Relaxed structures: amorphous Ni51N39W10

A learned potential made each cell by melting and quenching, and DFT then relaxed it at 0 K.

A cell of the glass, with its volume free (N38Ni50W10), relaxed in r2SCAN:
98
Lattice="10.3966 0 0 0 10.3966 0 0 0 10.3966" pbc="T T T"
Ni 9.011 3.277 0.019
Ni 0.643 4.79 0.321
Ni 6.602 6.539 0.374
N 9.697 1.597 0.568
W 4.943 4.476 0.596
Ni 0.863 7.276 0.741
N 4.823 6.394 0.906
Ni 2.444 3.284 0.992
N 1.466 9.027 1.034
N 7.705 9.988 1.12
W 0.843 0.664 1.164
N 6.245 3.161 1.247
Ni 7.477 4.477 1.446
Ni 3.115 8.309 1.543
Ni 2.809 5.81 1.567
N 0.944 5.76 1.769
Ni 5.95 10.166 1.855
N 3.715 4.083 2.046
Ni 9.506 5.851 1.964
N 1.8 1.907 2.153
N 4.675 8.975 2.173
Ni 5.045 2.71 2.568
Ni 5.001 7.174 2.625
N 10.129 10.173 2.61
W 8.467 9.236 2.731
N 8.888 7.394 2.814
Ni 7.312 6.488 2.87
Ni 1.149 8.901 2.974
Ni 2.677 0.632 3.16
N 5.711 1.094 3.246
Ni 1.08 5.223 3.476
Ni 3.896 8.974 3.74
Ni 1.692 2.904 3.811
Ni 8.4 4.331 3.755
Ni 5.943 4.724 3.824
Ni 3.49 4.581 3.877
Ni 9.438 0.852 4.042
N 8.164 2.555 4.101
Ni 2.407 7.098 4.051
N 6.074 6.519 4.183
Ni 9.727 6.752 4.397
N 0.784 7.813 4.393
N 7.934 9.985 4.398
N 4.841 3.429 4.508
W 6.941 1.191 4.658
Ni 4.345 1.672 4.658
N 0.469 1.829 4.699
N 3.45 0.053 4.754
N 1.896 4.441 4.911
N 8.573 5.472 5.167
Ni 4.632 6.975 5.16
Ni 9.428 2.742 5.439
W 1.864 0.89 5.631
Ni 6.841 5.966 5.834
Ni 3.051 8.938 5.902
Ni 4.805 4.214 6.119
Ni 0.787 7.86 6.282
N 1.223 9.679 6.289
N 6.094 1.24 6.418
W 2.402 5.577 6.424
N 3.367 7.27 6.489
N 0.511 5.997 6.756
W 9.067 5.205 7.002
Ni 4.369 1.653 7.05
N 2.424 1.948 7.097
N 9.472 3.372 7.169
Ni 7.176 0 7.438
Ni 4.757 8.101 7.499
Ni 9.167 1.617 7.594
N 3.769 4.772 7.63
Ni 10.352 9.782 7.639
Ni 6.793 2.378 7.695
N 7.233 5.649 7.687
Ni 5.334 5.714 8.061
N 6.264 8.983 8.229
Ni 7.09 7.36 8.348
N 0.726 8.095 8.272
N 8.831 10.388 8.41
Ni 0.158 3.737 8.58
Ni 0.664 6.194 8.625
Ni 4.712 3.473 8.678
N 3.711 8.829 8.941
W 2.545 2.034 8.953
Ni 7.19 4.334 9.032
Ni 5.173 10.202 8.998
N 4.396 1.525 9.136
Ni 2.827 4.915 9.282
Ni 9.57 8.006 9.305
N 7.41 2.554 9.451
W 1.925 8.977 9.496
N 1.665 0.514 9.661
N 1.574 3.541 9.695
Ni 4.024 7.262 9.916
W 8.208 0.863 10.001
Ni 8.919 5.78 10.023
N 8.028 7.374 9.971
Ni 7.022 8.97 10.079
Ni 5.786 1.964 10.307

A cell of the glass, with its volume free (N40Ni52W10), relaxed in r2SCAN:
102
Lattice="10.6659 0 0 0 10.6659 0 0 0 10.6659" pbc="T T T"
Ni 10.611 7.473 0.063
Ni 7.237 7.85 0.059
N 9.032 8.376 0.286
N 2.962 0.55 0.365
Ni 4.42 8.474 0.429
Ni 2.203 6.599 0.468
Ni 4.628 5.933 0.58
Ni 5.852 2.968 0.69
Ni 2.089 9.657 0.811
Ni 6.253 9.932 0.956
Ni 7.703 1.244 1.096
Ni 3.085 3.883 1.114
Ni 0.112 5.252 1.125
Ni 10.243 1.592 1.563
N 10.254 3.471 1.575
N 3.593 7.233 1.563
N 9.09 10.64 1.739
W 4.297 0.725 1.769
N 6.067 1.601 1.893
Ni 8.467 8.856 2.044
N 3.346 2.412 2.203
Ni 0.642 7.458 2.377
N 6.685 9.036 2.476
Ni 10.659 9.969 2.582
Ni 3.331 5.85 2.686
N 10.413 5.962 2.943
N 1.603 9 2.87
N 0.578 1.024 3.045
Ni 1.699 2.551 3.046
Ni 6.775 2.866 3.002
W 3.49 8.566 3.016
W 9.784 4.202 3.238
Ni 2.177 0.18 3.378
N 4.116 10.432 3.425
Ni 3.735 3.658 3.491
N 7.997 4.071 3.888
Ni 1.393 5.219 3.947
Ni 9.479 7.306 4.044
N 5.343 3.162 4.231
N 0.513 3.432 4.33
W 6.545 8.813 4.284
N 3.179 5.154 4.368
N 4.77 8.039 4.542
Ni 1.267 8.166 4.544
Ni 0.12 1.615 4.715
Ni 3.353 6.865 5.01
N 7.911 7.647 4.99
N 6.768 10.58 5.04
Ni 4.846 0.165 5.191
W 6.691 4.017 5.242
N 10.664 7.31 5.429
Ni 4.315 2.505 5.637
N 3.35 1.004 5.715
N 9.501 1.046 5.78
Ni 1.796 0.204 5.979
Ni 0.631 3.932 6.034
Ni 3.03 4.558 6.051
W 7.73 0.914 6.316
Ni 1.153 6.259 6.303
N 6.522 5.56 6.413
Ni 4.601 8.479 6.406
N 7.348 2.834 6.534
W 7.474 7.168 6.81
Ni 2.207 8.508 6.85
Ni 10.398 8.204 6.969
N 0.851 9.72 7.005
Ni 9.963 0.042 7.229
Ni 5.041 4.815 7.285
N 6.311 8.582 7.253
Ni 3.693 0.855 7.449
N 0.495 4.891 7.533
Ni 5.838 2.306 7.642
N 9.207 6.948 7.644
Ni 7.493 4.471 7.741
Ni 3.223 6.406 7.691
N 3.32 4.538 7.896
N 3.626 8.12 7.942
Ni 7.411 9.765 8.156
N 7.129 0.948 8.259
Ni 1.704 10.433 8.438
N 9.111 9.99 8.697
W 9.958 5.523 8.84
Ni 5.286 8.255 8.796
N 4.545 1.571 8.905
Ni 8.129 2.329 9.027
Ni 1.719 4.57 9.029
N 8.729 4.143 9.107
Ni 9.003 8.1 9.063
W 4.024 3.418 9.356
Ni 6.147 5.763 9.404
Ni 2.663 8.401 9.394
Ni 4.006 10.518 9.739
Ni 6.099 1.063 9.843
N 0.919 10.261 10.103
N 2.34 3.102 10.23
N 0.758 5.871 10.186
Ni 1.517 1.421 10.325
N 5.623 7.278 10.316
N 9.038 1.516 10.431
N 5.301 4.422 10.415
W 9.736 10.254 10.487
Ni 9.528 3.341 10.608

A cell of the glass, with its volume free (N38Ni50W10), relaxed in r2SCAN:
98
Lattice="10.7674 0 0 0 10.7674 0 0 0 10.7674" pbc="T T T"
N 9.461 1.569 0.198
Ni 7.45 5.29 0.376
N 0.538 7.678 0.371
Ni 6.12 7.728 0.403
N 9.217 5.042 0.48
N 5.862 4.281 0.594
Ni 2.399 7.259 0.563
N 4.21 7.265 0.589
Ni 4.446 3.022 0.842
W 7.727 9.812 1.149
N 2.171 5.41 1.202
Ni 10.272 6.334 1.157
Ni 4.206 8.993 1.242
N 0.957 10.623 1.179
W 2.304 1.213 1.255
Ni 8.553 2.026 1.674
N 3.697 10.759 1.661
N 7.264 0.723 1.837
W 0.29 8.942 1.762
N 6.086 9.097 1.759
N 9.244 9.131 2.035
Ni 2.512 3.799 2.086
Ni 9.072 4.469 2.265
W 5.46 0.168 2.483
N 5.145 2.22 2.499
W 6.193 3.826 2.475
N 1.726 2.241 2.735
N 10.654 5.304 2.846
W 1.529 6.294 2.841
N 7.915 3.183 2.952
Ni 0.411 3.478 3.174
N 1.238 8.196 3.229
N 5.469 5.1 3.588
Ni 4.766 1.818 4.335
N 2.608 5.851 4.363
N 5.422 10.761 4.353
Ni 2.018 1.834 4.527
Ni 8.948 3.147 4.466
Ni 1.749 9.408 4.52
Ni 10.321 5.251 4.637
W 4.074 4.768 4.787
N 3.468 2.985 4.914
Ni 0.16 0.478 5.441
Ni 3.872 10.568 5.361
N 2.071 0.224 5.45
N 9.575 1.758 5.515
N 2.179 8.17 5.733
N 7.678 4.081 5.846
Ni 1.52 6.52 5.787
Ni 6.251 0.175 5.977
Ni 0.107 2.965 6.009
N 0.12 5.292 6.337
Ni 8.934 0.271 6.645
Ni 8.074 2.391 6.565
N 4.704 4.857 6.569
Ni 4.191 3.035 6.709
Ni 9.147 4.794 6.695
N 10.334 9.905 6.697
Ni 3.54 8.497 6.77
Ni 0.946 8.714 6.933
N 7.292 0.866 7.249
W 2.211 1.069 7.21
W 6.552 4.591 7.278
N 1.38 2.786 7.37
Ni 1.469 4.639 7.421
Ni 10.564 6.614 7.532
N 6.29 6.462 7.71
Ni 9.342 8.805 7.731
Ni 4.663 10.643 7.8
N 4.001 1.576 7.873
Ni 6.031 1.992 7.943
Ni 5.777 8.217 7.934
Ni 4.453 5.921 8.172
Ni 0.232 10.715 8.229
Ni 7.179 10.232 8.341
Ni 2.133 6.945 8.377
N 4.168 9.056 8.387
N 2.777 5.265 8.629
Ni 7.93 6.319 8.565
Ni 0.138 2.498 8.705
Ni 8.401 3.474 8.697
Ni 2.431 9.654 8.697
N 9.529 7.303 8.898
Ni 4.111 2.705 9.252
Ni 8.853 0.981 9.385
Ni 0.311 8.228 9.404
Ni 10.03 5.482 9.566
Ni 6.247 3.668 9.652
Ni 4.067 7.835 9.659
Ni 8.062 8.371 9.714
N 0.496 4.01 9.835
N 7.961 10.202 10.035
W 2.246 4.38 10.299
N 7.376 6.846 10.321
Ni 0.213 0.728 10.517
N 2.892 2.508 10.627
Ni 9.76 3.324 10.727
Ni 4.915 5.711 10.716

A cell of the glass, with its volume free (N40Ni52W10), relaxed in r2SCAN:
102
Lattice="10.6374 0 0 0 10.6374 0 0 0 10.6374" pbc="T T T"
N 6.429 5.326 0.045
Ni 0.373 8.044 0.123
Ni 3.792 2.101 0.39
N 8.52 2.954 0.378
N 1.836 6.921 0.49
N 4.795 10.266 0.614
Ni 1.567 1.11 0.905
N 5.325 2.848 1.078
Ni 5.311 6.308 1.184
W 10.127 10.139 1.283
Ni 9.636 3.94 1.44
Ni 4.452 8.609 1.425
N 8.221 0.016 1.459
Ni 1.952 3.404 1.454
N 0.634 4.657 1.615
Ni 6.295 10.216 1.645
Ni 8.321 1.917 1.832
Ni 3.763 0.223 2.03
N 10.549 8.409 2.015
Ni 1.957 7.829 2.144
N 0.536 0.626 2.363
W 4.54 3.472 2.696
N 5.011 5.319 2.782
N 3.665 7.794 2.862
N 2.685 3.139 3.115
Ni 1.886 1.49 3.317
Ni 0.388 5.013 3.373
Ni 3.313 5.992 3.405
W 8.077 10.573 3.43
N 6.388 9.817 3.539
N 1.482 6.497 3.605
N 8.117 1.918 3.714
Ni 9.586 3.028 3.806
N 3.285 0.332 3.86
N 5.445 2.314 3.878
W 0.25 8.091 3.99
Ni 10.617 0.11 4.134
Ni 5.186 0.452 4.164
Ni 6.064 5.94 4.165
W 3.195 9.077 4.251
N 9.294 9.334 4.29
Ni 7.041 3.232 4.414
Ni 2.291 4.035 4.638
N 0.343 3.693 4.703
Ni 5.776 8.689 4.79
N 10.023 6.751 5.172
N 6.858 7.231 5.213
N 1.424 9.121 5.187
Ni 8.757 1.378 5.4
N 6.002 4.451 5.391
Ni 0.771 2.139 5.543
Ni 5.013 2.687 5.623
Ni 9.816 4.794 5.609
Ni 1.233 6.241 5.593
Ni 3.323 0.901 5.675
Ni 4.307 5.027 5.718
N 4.167 8.376 5.826
Ni 9.242 9.729 6.097
N 2.511 5.044 6.248
W 8.414 6.95 6.235
Ni 1.073 10.494 6.405
Ni 5.394 7.165 6.561
Ni 2.427 8.326 6.617
N 8.301 5.11 6.789
N 7.699 1.385 6.901
Ni 8.129 3.242 6.875
Ni 2.93 3.325 6.927
Ni 4.716 9.674 6.98
N 4.109 1.872 7.058
Ni 6.424 5.102 7.118
N 0.756 1.305 7.431
N 8.739 8.49 7.431
Ni 9.514 1.254 7.614
W 5.982 1.364 7.69
Ni 0.57 3.146 7.74
W 3.043 5.969 7.875
Ni 7.01 8.856 7.93
Ni 2.635 1.187 8.013
N 4.968 5.972 7.991
N 9.458 3.099 8.226
N 2.384 7.708 8.344
Ni 9.331 4.954 8.381
N 5.838 10.221 8.357
Ni 9.666 9.597 8.527
Ni 8.8 7.32 8.878
Ni 1.389 9.1 8.872
N 6.208 2.651 9
N 2.223 4.932 9.215
Ni 0.669 0.765 9.285
Ni 6.099 6.618 9.345
Ni 2.04 3.175 9.646
N 9.816 6.159 9.831
Ni 5.379 9.147 9.778
N 2.438 1.395 9.905
Ni 9.998 2.879 9.903
N 10.609 9.809 10.049
Ni 3.144 7.847 10.099
Ni 3.338 10.435 10.16
W 0.832 5.446 10.508
Ni 8.215 5.611 10.544
N 4.893 7.534 10.541
W 6.695 3.44 10.579

A cell of the glass, with its volume free (N38Ni50W10), relaxed in r2SCAN:
98
Lattice="10.3646 0 0 0 10.3646 0 0 0 10.3646" pbc="T T T"
N 2.8 5.843 0.107
N 5.791 9.918 0.101
N 9.568 1.679 0.157
Ni 4.549 5.396 0.468
Ni 9.417 4.604 0.806
N 9.822 9.013 0.758
Ni 4.076 9.453 0.764
Ni 7.029 3.732 1.147
Ni 6.991 7.36 1.234
W 1.314 5.737 1.305
W 9.944 0.496 1.514
N 5.309 6.546 1.705
Ni 2.169 8.256 1.718
Ni 6.316 0.08 1.78
N 1.366 1.039 1.822
W 2.551 2.45 1.772
N 8.579 3.681 2.15
Ni 5.518 2.315 2.227
N 1.738 4.09 2.211
Ni 9.378 7.901 2.304
N 0.843 7.195 2.435
Ni 8.088 5.49 2.478
N 3.687 8.787 2.541
N 6.916 8.824 2.465
Ni 7.974 1.997 2.608
Ni 5.732 5.248 2.916
N 3.945 2.009 3.013
W 5.282 7.919 3.015
Ni 3.998 0.153 3.05
N 9.275 0.879 3.294
Ni 8.079 9.816 3.483
N 8.752 6.702 3.587
Ni 9.294 3.948 3.874
Ni 1.46 4.281 4.004
Ni 0.161 6.321 3.969
Ni 5.997 0.844 4.222
Ni 6.574 3.343 4.237
Ni 3.799 3.235 4.438
N 5.109 4.514 4.415
Ni 7.543 5.681 4.851
Ni 3.864 5.883 4.888
N 5.1 7.488 4.905
Ni 8.597 7.87 4.939
N 4.47 10.268 4.858
Ni 9.183 1.746 4.985
Ni 1.413 2.051 4.973
N 0.073 4.876 5.132
N 7.235 1.817 5.158
N 8.375 9.591 5.396
Ni 3.617 8.59 5.545
N 3.045 2.177 5.716
N 2.671 6.964 5.927
Ni 5.496 4.505 6.17
N 0.192 1.842 6.264
Ni 1.52 5.585 6.256
N 7.897 6.754 6.372
W 3.893 0.634 6.502
Ni 7.392 2.948 6.548
W 5.993 7.11 6.549
W 7.334 0.28 6.655
W 10.171 3.698 6.683
Ni 3.129 3.677 6.786
Ni 9.528 9.323 6.922
N 2.649 9.561 6.95
Ni 1.239 0.498 6.984
Ni 1.532 8.002 7.027
Ni 9.656 6.8 7.08
Ni 3.547 6.119 7.33
N 6.398 8.926 7.308
Ni 7.812 5.207 7.352
N 5.555 1.059 7.469
N 1.485 4.18 7.614
N 8.574 3.584 7.839
Ni 5.083 2.758 7.859
N 8.578 0.33 7.959
N 10.358 8.184 8.111
N 4.927 6.945 8.318
Ni 5.413 5.161 8.498
Ni 2.814 1.793 8.806
Ni 0.394 5.11 8.762
Ni 3.061 9.622 8.828
N 1.486 0.601 8.876
Ni 10.059 0.806 8.905
Ni 7.087 3.5 8.985
W 5.872 8.543 9.096
Ni 5.088 0.688 9.227
Ni 2.787 4.413 9.208
Ni 9.364 3.034 9.407
Ni 3.47 7.351 9.515
N 7.536 7.732 9.766
W 9.447 7.664 9.751
Ni 7.349 5.843 9.89
Ni 0.96 9.511 9.987
N 6.065 4.468 10.16
N 3.001 2.797 10.299
Ni 4.813 3.054 10.332
N 10.272 6.023 10.308
N 2.564 8.675 10.331

A cell of the glass, with its volume free (N40Ni52W10), relaxed in r2SCAN:
102
Lattice="10.6872 0 0 0 10.6872 0 0 0 10.6872" pbc="T T T"
Ni 8.745 5.677 -0.001
N 7.101 10.049 0.044
Ni 6.804 1.134 0.099
W 2.534 9.208 0.087
N 7.557 4.345 0.462
Ni 6.919 7.391 0.849
Ni 9.359 1.445 0.882
Ni 4.214 4.611 0.915
Ni 4.331 7.045 0.904
N 0.341 2.126 1.085
Ni 5.628 9.632 1.107
N 3.804 10.245 1.082
Ni 0.459 7.381 1.197
Ni 6.331 3.326 1.267
Ni 10.579 9.877 1.308
N 2.53 7.621 1.495
Ni 10.671 5.038 1.618
Ni 8.702 3.763 1.733
Ni 7.996 10.16 1.652
N 4.705 3.28 2.04
Ni 2.364 5.873 1.981
N 5.528 7.956 1.957
Ni 8.96 8.085 2.288
N 10.062 6.597 2.484
Ni 7.802 1.674 2.588
N 1.428 4.435 2.626
Ni 1.729 8.783 2.709
W 0.447 1.446 2.925
W 3.707 0.066 2.973
W 3.054 3.443 3.017
Ni 4.016 8.068 2.995
N 2.412 1.57 3.109
N 0.569 10.208 3.06
Ni 5.508 2.128 3.338
Ni 6.724 7.715 3.301
N 7.923 9.279 3.32
N 5.372 0.294 3.687
Ni 6.838 4.185 3.739
N 7.128 5.957 3.771
Ni 9.543 10.183 3.771
W 9.095 6.002 3.971
N 3.043 9.285 4.017
N 7.256 2.448 4.113
Ni 8.976 3.202 4.17
Ni 1.35 4.781 4.506
Ni 6.935 10.305 4.505
N 10.354 2.027 4.571
N 3.242 4.075 4.731
N 10.149 4.573 4.66
Ni 1.404 9.904 4.752
Ni 8.362 8.393 4.976
N 9.823 7.255 5.336
Ni 4.873 3.553 5.361
Ni 6.697 6.521 5.446
Ni 6.711 1.885 5.781
Ni 0.011 0.812 5.862
Ni 0.113 3.357 5.938
Ni 10.564 8.742 6.197
N 6.816 0.033 6.341
Ni 3.084 4.979 6.313
N 1.226 4.966 6.421
N 1.12 10.1 6.592
Ni 8.601 10.312 6.594
N 6.093 3.431 6.672
Ni 6.524 8.749 6.748
W 10.496 6.269 6.889
Ni 7.732 4.229 7.033
Ni 5.463 5.124 7.134
N 6.105 6.958 7.111
N 3.735 0.831 7.159
N 0.776 2.226 7.291
N 8.804 5.719 7.483
W 1.962 0.765 7.642
N 3.755 5.94 7.636
W 5.421 0.238 7.731
N 0.305 7.732 7.934
Ni 1.122 3.96 8.082
Ni 6.611 2.577 8.244
N 9.409 10.68 8.23
N 8.444 2.964 8.342
N 5.485 9.11 8.323
Ni 7.335 6.491 8.428
Ni 9.936 1.842 8.473
Ni 9.475 4.44 8.644
W 4.741 7.128 8.713
W 0.19 9.505 8.704
N 5.848 1.233 9.232
Ni 3.044 5.096 9.197
Ni 6.973 8.696 9.44
N 1.831 10.581 9.371
N 3.374 8.236 9.536
N 1.514 4.395 9.795
Ni 0.442 5.819 9.834
Ni 8.767 10.437 9.941
N 7.96 7.22 10.021
Ni 8.208 2.983 10.138
N 4.481 5.776 10.227
Ni 6.247 5.279 10.297
Ni 9.433 8.112 10.392
Ni 0.836 0.995 10.456
Ni 0.159 3.452 10.547
N 0.492 8.75 10.597
